Relaxed surfaces of MgNbPt2 (Fm-3m)

Miller indices refer to the conventional cell with roughly a = 6.3 Å. A slab's termination, or an adsorbate's site, needn't be the most stable one. Unless it was free, the lattice is the bulk crystal's, which may come from another functional.

A (110) slab (7 Mg, 7 Nb and 14 Pt atoms), relaxed in r2SCAN with the first 12 atoms held:
28
Lattice="4.5283 0 0 0 6.404 0 0 0 28.365" pbc="T T F"
Mg 0 0 11.918
Pt 2.264 1.601 11.918
Nb 0 3.202 11.918
Pt 2.264 4.803 11.918
Nb 2.264 0 14.183
Pt 0 1.601 14.183
Mg 2.264 3.202 14.183
Pt 0 4.803 14.183
Mg 0 0 16.447
Pt 2.264 1.601 16.447
Nb 0 3.202 16.447
Pt 2.264 4.803 16.447
Mg 0 0 7.166
Pt 2.264 1.714 7.61
Nb 0 3.202 7.564
Pt 2.264 4.69 7.61
Nb 2.264 0 9.606
Pt 0 1.516 9.619
Pt 0 4.888 9.619
Mg 2.264 3.202 9.767
Mg 2.264 3.202 18.598
Pt 0 1.516 18.746
Pt 0 4.888 18.746
Nb 2.264 0 18.759
Pt 2.264 1.714 20.755
Nb 0 3.202 20.801
Pt 2.264 4.69 20.755
Mg 0 0 21.199

A (111) slab (8 Mg, 8 Nb and 16 Pt atoms), relaxed in r2SCAN with the first 14 atoms held:
32
Lattice="4.5283 0 0 0 7.8433 0 0 0 29.5695" pbc="T T F"
Pt 2.264 1.307 12.012
Pt 0 5.229 12.012
Nb 0 0 12.936
Nb 2.264 3.922 12.936
Pt 0 2.614 13.86
Pt 2.264 6.536 13.86
Mg 2.264 1.307 14.785
Mg 0 5.229 14.785
Pt 0 0 15.709
Pt 2.264 3.922 15.709
Nb 0 2.614 16.633
Nb 2.264 6.536 16.633
Pt 2.264 1.307 17.558
Pt 0 5.229 17.558
Mg 0 0.046 7.49
Pt 0 2.566 8.625
Pt 2.264 6.658 8.578
Nb 0 5.243 9.195
Nb 2.264 1.342 9.25
Pt 2.264 3.99 9.808
Pt 0 7.75 10.298
Mg 0 2.649 11.149
Mg 2.264 6.481 11.15
Mg 0 0.056 18.419
Mg 2.264 3.887 18.42
Pt 2.264 6.629 19.272
Pt 0 2.546 19.762
Nb 0 5.194 20.319
Nb 2.264 1.293 20.374
Pt 2.264 3.97 20.944
Pt 0 7.722 20.992
Mg 2.264 6.49 22.079

A (331) slab (14 Mg, 14 Nb and 28 Pt atoms), relaxed in r2SCAN with the first 22 atoms held:
56
Lattice="9.0567 0 0 2.2642 9.8693 0 0 0 25.0643" pbc="T T F"
Pt 2.264 5.714 10.696
Pt 6.793 5.714 10.696
Nb 4.528 4.155 11.063
Nb 9.057 4.155 11.063
Pt 2.264 2.597 11.43
Pt 6.793 2.597 11.43
Mg 4.528 1.039 11.798
Mg 9.057 1.039 11.798
Pt 4.528 9.35 12.165
Pt 9.057 9.35 12.165
Nb 2.264 7.792 12.532
Nb 6.793 7.792 12.532
Pt 4.528 6.233 12.899
Pt 9.057 6.233 12.899
Mg 2.264 4.675 13.267
Mg 6.793 4.675 13.267
Pt 4.528 3.117 13.634
Pt 9.057 3.117 13.634
Nb 2.264 1.558 14.001
Nb 6.793 1.558 14.001
Pt 0 0 14.369
Pt 4.528 0 14.369
Mg 2.271 9.833 7.462
Pt 4.448 8.208 8.011
Pt 9.144 8.222 8.011
Nb 6.792 6.811 8.211
Nb 2.263 6.836 8.311
Mg 2.259 3.634 8.685
Mg 6.803 3.604 8.693
Pt 4.563 5.32 8.711
Pt 9.024 5.338 8.717
Pt 6.797 9.097 9.339
Pt 9.068 2.034 9.39
Pt 4.524 2.081 9.443
Nb 2.263 0.528 9.562
Nb 6.803 0.528 9.569
Pt 2.279 8.845 10.152
Mg 4.623 7.344 10.415
Mg 8.966 7.351 10.416
Mg 4.434 8.239 14.649
Mg 9.147 8.232 14.648
Pt 6.777 6.738 14.912
Nb 4.53 5.186 15.503
Nb 9.046 5.185 15.496
Pt 2.269 3.633 15.621
Pt 6.781 3.68 15.674
Pt 2.26 6.486 15.726
Pt 6.826 0.375 16.347
Pt 2.229 0.394 16.354
Mg 4.534 2.08 16.379
Mg 9.046 2.11 16.371
Nb 6.793 8.747 16.753
Nb 2.265 8.772 16.854
Pt 4.608 7.375 17.053
Pt 8.969 7.361 17.054
Mg 6.785 5.75 17.602

A (331) slab (7 Mg, 7 Nb and 14 Pt atoms), relaxed in r2SCAN with the first 10 atoms held:
28
Lattice="4.5283 0 0 2.2642 9.8693 0 0 0 24.697" pbc="T T F"
Pt 2.264 5.714 10.696
Nb 4.528 4.155 11.063
Pt 2.264 2.597 11.43
Mg 4.528 1.039 11.798
Pt 4.528 9.35 12.165
Nb 2.264 7.792 12.532
Pt 4.528 6.233 12.899
Mg 2.264 4.675 13.267
Pt 4.528 3.117 13.634
Nb 2.264 1.558 14.001
Mg 2.264 9.857 7.477
Pt 4.528 8.31 8.038
Nb 2.264 6.81 8.252
Mg 2.264 3.631 8.704
Pt 4.528 5.386 8.708
Pt 4.528 2.013 9.41
Nb 2.264 0.559 9.563
Pt 2.264 8.765 10.058
Mg 4.528 7.311 10.439
Pt 4.528 0.017 14.282
Mg 4.528 8.288 14.616
Nb 4.528 5.277 15.421
Pt 2.264 3.577 15.657
Pt 2.264 6.286 16.208
Pt 2.264 0.578 16.411
Mg 4.528 2.185 16.423
Nb 2.264 8.848 16.684
Pt 4.528 7.625 17.014

A (211) slab (8 Mg, 8 Nb and 16 Pt atoms), relaxed in r2SCAN with the first 16 atoms held:
32
Lattice="4.5283 0 0 0 11.0921 0 0 0 23.9305" pbc="T T F"
Nb 2.264 1.849 10.004
Pt 2.264 4.622 10.004
Mg 2.264 7.395 10.004
Pt 2.264 10.168 10.004
Pt 0 0.924 11.312
Mg 0 3.697 11.312
Pt 0 6.47 11.312
Nb 0 9.243 11.312
Mg 2.264 0 12.619
Pt 2.264 2.773 12.619
Nb 2.264 5.546 12.619
Pt 2.264 8.319 12.619
Nb 0 1.849 13.926
Pt 0 4.622 13.926
Mg 0 7.395 13.926
Pt 0 10.168 13.926
Mg 2.264 3.719 7.32
Pt 2.264 0.962 7.629
Pt 2.264 6.517 7.644
Nb 2.264 9.28 7.585
Pt 0 8.267 8.298
Mg 0 0.057 8.54
Nb 0 5.572 8.614
Pt 0 2.919 8.852
Pt 2.264 0.779 15.079
Nb 2.264 9.217 15.317
Mg 2.264 3.64 15.391
Pt 2.264 6.523 15.632
Pt 0 2.736 16.302
Nb 0 5.509 16.346
Pt 0 8.273 16.286
Mg 0 11.071 16.611

A (221) slab (10 Mg, 10 Nb and 20 Pt atoms), relaxed in r2SCAN with the first 14 atoms held:
40
Lattice="4.5283 0 0 0 13.585 0 0 0 25.4534" pbc="T T F"
Nb 2.264 0.755 11.126
Mg 0 7.547 11.126
Pt 2.264 6.038 11.659
Pt 0 12.83 11.659
Nb 0 4.528 12.193
Mg 2.264 11.321 12.193
Pt 2.264 3.019 12.727
Pt 0 9.811 12.727
Mg 0 1.509 13.26
Nb 2.264 8.302 13.26
Pt 2.264 0 13.794
Pt 0 6.793 13.794
Mg 2.264 5.283 14.328
Nb 0 12.076 14.328
Pt 2.264 4.439 7.744
Mg 2.264 9.852 7.976
Nb 0 3.116 8.137
Pt 2.264 1.641 8.676
Pt 0 8.387 8.69
Mg 0 13.527 8.804
Nb 2.264 6.866 8.954
Pt 0 5.515 9.129
Pt 2.264 12.023 9.732
Nb 0 10.588 10.01
Mg 2.264 3.846 10.181
Pt 0 2.165 10.621
Pt 2.264 9.015 10.686
Pt 0 3.816 14.767
Pt 2.264 10.666 14.832
Mg 0 8.984 15.272
Nb 2.264 2.242 15.443
Pt 0 0.808 15.722
Pt 2.264 7.315 16.325
Nb 0 5.964 16.499
Mg 2.264 12.889 16.65
Pt 2.264 4.444 16.763
Pt 0 11.189 16.777
Nb 2.264 9.714 17.316
Mg 0 2.978 17.477
Pt 0 8.391 17.709

A (531) slab (20 Mg, 20 Nb and 40 Pt atoms), relaxed in r2SCAN with the first 30 atoms held:
80
Lattice="7.8433 0 0 2.6144 15.4672 0 0 0 25.6048" pbc="T T F"
Pt 1.307 3.756 10.908
Pt 2.614 11.49 10.908
Nb 3.922 4.64 11.179
Nb 5.229 12.374 11.179
Pt 6.536 5.524 11.449
Pt 7.843 13.258 11.449
Mg 1.307 6.408 11.72
Mg 2.614 14.141 11.72
Pt 3.922 7.292 11.991
Pt 5.229 15.025 11.991
Nb 5.229 0.442 12.261
Nb 6.536 8.176 12.261
Pt 7.843 1.326 12.532
Pt 9.151 9.059 12.532
Mg 2.614 2.21 12.802
Mg 3.922 9.943 12.802
Pt 5.229 3.093 13.073
Pt 6.536 10.827 13.073
Nb 7.843 3.977 13.344
Nb 9.151 11.711 13.344
Pt 2.614 4.861 13.614
Pt 3.922 12.595 13.614
Mg 5.229 5.745 13.885
Mg 6.536 13.479 13.885
Pt 7.843 6.629 14.156
Pt 9.151 14.362 14.156
Nb 2.614 7.513 14.426
Nb 3.922 15.246 14.426
Pt 3.922 0.663 14.697
Pt 5.229 8.396 14.697
Mg 0.444 0.059 7.334
Pt 3.938 8.786 7.637
Pt 2.696 1.235 7.903
Nb 5.252 1.759 8.139
Mg 2.686 3.809 8.294
Nb 6.37 9.439 8.272
Pt 9.01 10.329 8.334
Mg 3.902 11.394 8.253
Pt 7.833 2.65 8.395
Pt 5.403 4.218 9.022
Pt 6.602 11.951 8.996
Nb 7.871 5.266 9.138
Nb 9.126 12.889 9.116
Mg 5.212 6.934 9.292
Mg 6.529 14.706 9.273
Pt 6.665 0.041 9.363
Pt 8.028 7.866 9.446
Pt 2.553 6.227 9.507
Pt 3.824 13.88 9.458
Nb 2.76 8.876 9.882
Nb 1.345 1.081 10.073
Pt 3.964 2.042 10.45
Pt 5.264 9.762 10.57
Mg 6.592 2.727 10.738
Mg 7.922 10.478 10.716
Mg 6.457 1.675 14.889
Mg 7.787 9.426 14.867
Pt 1.273 2.39 15.035
Pt 2.572 10.111 15.155
Nb 5.191 11.072 15.532
Nb 3.776 3.277 15.723
Pt 3.983 5.926 16.098
Pt 5.326 13.74 16.147
Pt 6.351 4.287 16.158
Pt 7.715 12.111 16.242
Mg 1.324 5.219 16.313
Mg 2.622 12.914 16.332
Nb 6.508 6.886 16.467
Nb 7.868 14.731 16.489
Pt 7.778 0.202 16.609
Pt 8.976 7.935 16.583
Pt 6.547 9.503 17.21
Pt 5.369 1.824 17.271
Nb 8.01 2.714 17.333
Mg 3.85 8.344 17.311
Mg 2.634 0.759 17.352
Nb 9.127 10.394 17.466
Pt 3.84 10.918 17.702
Pt 2.598 3.367 17.968
Mg 6.092 12.094 18.271

A (311) slab (14 Mg, 14 Nb and 28 Pt atoms), relaxed in r2SCAN with the first 22 atoms held:
56
Lattice="4.5283 0 0 0 15.0188 0 0 0 28.2962" pbc="T T F"
Pt 0 6.827 11.735
Pt 2.264 14.336 11.735
Mg 0 4.096 12.217
Mg 2.264 11.605 12.217
Pt 0 1.365 12.7
Pt 2.264 8.875 12.7
Nb 2.264 6.144 13.183
Nb 0 13.653 13.183
Pt 2.264 3.413 13.665
Pt 0 10.923 13.665
Mg 2.264 0.683 14.148
Mg 0 8.192 14.148
Pt 0 5.461 14.631
Pt 2.264 12.971 14.631
Nb 0 2.731 15.114
Nb 2.264 10.24 15.114
Pt 0 0 15.596
Pt 2.264 7.509 15.596
Mg 2.264 4.779 16.079
Mg 0 12.288 16.079
Pt 2.264 2.048 16.562
Pt 0 9.557 16.562
Nb 0 1.46 7.933
Pt 2.264 6.464 8.069
Mg 2.264 3.822 8.206
Pt 0 13.753 8.243
Mg 0 11.043 8.263
Pt 2.264 0.503 8.661
Pt 0 8.435 8.889
Nb 0 5.771 9.229
Nb 2.264 12.943 9.337
Pt 0 3.179 9.756
Pt 2.264 10.367 9.854
Mg 2.264 7.622 10.294
Mg 0 15.014 10.443
Nb 2.264 2.059 10.855
Pt 2.264 4.767 10.935
Pt 0 12.18 10.95
Nb 0 9.516 11.19
Nb 0 6.868 17.106
Pt 0 4.204 17.346
Pt 2.264 11.617 17.361
Nb 2.264 14.325 17.441
Mg 0 1.371 17.854
Mg 2.264 8.762 18.002
Pt 2.264 6.018 18.442
Pt 0 13.205 18.54
Nb 2.264 3.441 18.959
Nb 0 10.613 19.067
Pt 0 7.949 19.407
Pt 2.264 0.862 19.636
Mg 0 5.341 20.034
Pt 0 2.631 20.054
Mg 2.264 12.563 20.09
Pt 2.264 9.92 20.228
Nb 0 14.924 20.364

A (531) slab (10 Mg, 10 Nb and 20 Pt atoms), relaxed in r2SCAN with the first 16 atoms held:
40
Lattice="7.8433 0 0 -1.3072 7.7336 0 0 0 25.3342" pbc="T T F"
Mg 3.922 5.966 10.637
Pt 3.922 0.663 10.908
Nb 2.614 3.093 11.179
Pt 1.307 5.524 11.449
Mg 1.307 0.221 11.72
Pt 0 2.652 11.991
Nb 6.536 5.082 12.261
Pt 5.229 7.513 12.532
Mg 5.229 2.21 12.802
Pt 3.922 4.64 13.073
Nb 2.614 7.071 13.344
Pt 2.614 1.768 13.614
Mg 1.307 4.198 13.885
Pt 0 6.629 14.156
Nb 0 1.326 14.426
Pt 6.536 3.756 14.697
Mg 7.665 0.421 7.329
Pt 6.152 2.454 7.9
Nb 5.154 4.862 8.104
Mg 3.629 1.962 8.259
Pt 3.871 7.267 8.354
Pt 2.69 4.532 8.942
Nb 1.31 6.848 9.133
Mg 0.019 3.997 9.304
Pt 6.562 6.562 9.375
Pt 1.272 1.475 9.475
Nb 6.486 1.133 10.077
Pt 5.159 3.58 10.446
Mg 5.101 6.088 14.878
Pt 5.264 0.878 15.039
Nb 3.926 3.197 15.715
Pt 1.268 2.96 16.118
Pt 2.482 5.572 16.146
Mg 2.436 0.451 16.328
Nb -0.139 5.281 16.479
Pt 6.313 7.611 16.595
Pt 5.125 4.988 17.242
Mg 6.64 2.457 17.319
Nb 3.795 7.436 17.322
Pt 4.067 2.003 17.951

A (210) slab (8 Mg, 8 Nb and 16 Pt atoms), relaxed in r2SCAN with the first 10 atoms held:
32
Lattice="6.404 0 0 -3.202 7.1599 0 0 0 26.2359" pbc="T T F"
Pt -1.601 3.58 11.686
Pt 1.601 3.58 11.686
Mg 0 1.432 12.402
Nb 3.202 1.432 12.402
Pt -1.601 6.444 13.118
Pt 1.601 6.444 13.118
Nb 0 4.296 13.834
Mg 3.202 4.296 13.834
Pt 1.601 2.148 14.55
Pt 4.803 2.148 14.55
Pt 4.79 2.142 7.441
Mg 3.131 7.061 8.017
Nb 3.391 0.233 8.488
Pt -1.469 5.261 8.935
Pt 1.346 5.07 9.143
Mg 3.049 3.071 9.262
Nb -0.227 2.838 9.461
Pt 1.429 0.883 10.093
Pt 4.852 0.587 10.516
Nb 3.248 5.658 10.935
Mg -0.082 5.75 11.123
Mg 0.082 7.138 15.113
Nb 6.358 0.07 15.301
Pt -1.65 5.141 15.72
Pt 1.773 4.845 16.143
Nb 3.429 2.89 16.775
Mg 0.153 2.657 16.974
Pt 1.856 0.658 17.093
Pt 4.671 0.467 17.301
Nb -0.189 5.495 17.748
Mg 3.273 5.826 18.219
Pt -1.588 3.586 18.795
